SbMnSe5 (P21/m)

This crystal was modelled from NbMnSe5 (P21/m; itself a constructed crystal) by replacing Nb by Sb.

r2SCAN+rVV10: meta-GGA DFT, gave the structure
HSE06: hybrid DFT, at the r2SCAN+rVV10 geometry

Computing times, on virtual CPUs of a shared AMD EPYC server
Method | k-points | One run
r2SCAN+rVV10 | 4×9×4 | 1.7 min on 4 CPUs
HSE06 | 4×9×4 | 3.8 min on 16 CPUs
PBEsol+DMFT (w2dynamics) | 10×4×4 | not given
One run is the wall time to compute the 14-atom cell from scratch, at fixed geometry with those k-points, plus any analysis of its bands, orbitals and charges, which differs between methods. DMFT's k-points and times are for primitive cells, which can have fewer atoms, and one run covers its bands and all the iterations of its loop.

An atom moved by 1.0 Å as the cell relaxed, so its bonds may not be those that it was built with. A machine-learned potential finds that this structure, once disturbed, distorts and gains at least 19 meV per atom. r2SCAN+rVV10 tends to overstate a metal's moments. The formation energy's elemental references include antiferromagnetic fcc Mn. HSE06 tends to make a metal's bands too wide and its moments too large, so a GGA is often nearer to measurement. The density of states is a broadened average over interpolated bands, and can be 20% or more from the value at the Fermi level itself. Bulk SbMnSe5 was computed with parallel spins. At its relaxed geometry under rVV10, the lower of two antiparallel starts ends within 15 meV per magnetic atom, so the true order is left open.

data_SbMnSe5
_symmetry_space_group_name_H-M 'P21/m'
_symmetry_Int_Tables_number 11
_cell_length_a 9.317
_cell_length_b 3.71
_cell_length_c 10.602
_cell_angle_alpha 90
_cell_angle_beta 108.96
_cell_angle_gamma 90
loop_
_atom_site_label
_atom_site_fract_x
_atom_site_fract_y
_atom_site_fract_z
Mn1 0.3473 0.75 0.3896
Se1 0.2128 0.75 0.1348
Se2 0.5159 0.25 0.3641
Se3 0.6001 0.75 0.0742
Se4 0.1704 0.25 0.745
Se5 0.1741 0.25 0.4205
Sb1 0.0067 0.25 0.1681

Property | Method and value
Formation energy (eV/atom) | r2SCAN+rVV10 gives −0.304
Spin moment per atom (μB) | r2SCAN+rVV10 gives 0.46, HSE06 gives 0.46
Volume per atom (Å³) | r2SCAN+rVV10 gives 24.76
Density of states within 0.4 eV of E_F (states/eV per atom) | r2SCAN+rVV10 gives 0.36, HSE06 gives 0.30

It has no band gap in r2SCAN+rVV10, and the states at the Fermi level are mainly Se p. It has none in HSE06 either. rVV10 in a DFT program disagrees on the formation energy, giving −0.175 eV/atom. Dynamical mean-field theory (PBEsol+DMFT in w2dynamics; U = 6 eV and J = 0.76 eV on Mn d; a static U of 2 eV on Sb p and 3 eV on Se p) describes the paramagnet at 600 K. Such results depend on U and J, and some true Mott insulators stay metals. The paramagnet is a metal whose carriers scatter strongly off the large moments of Mn, so no mass enhancement is given. It has unscreened d moments of up to 3.3 μB.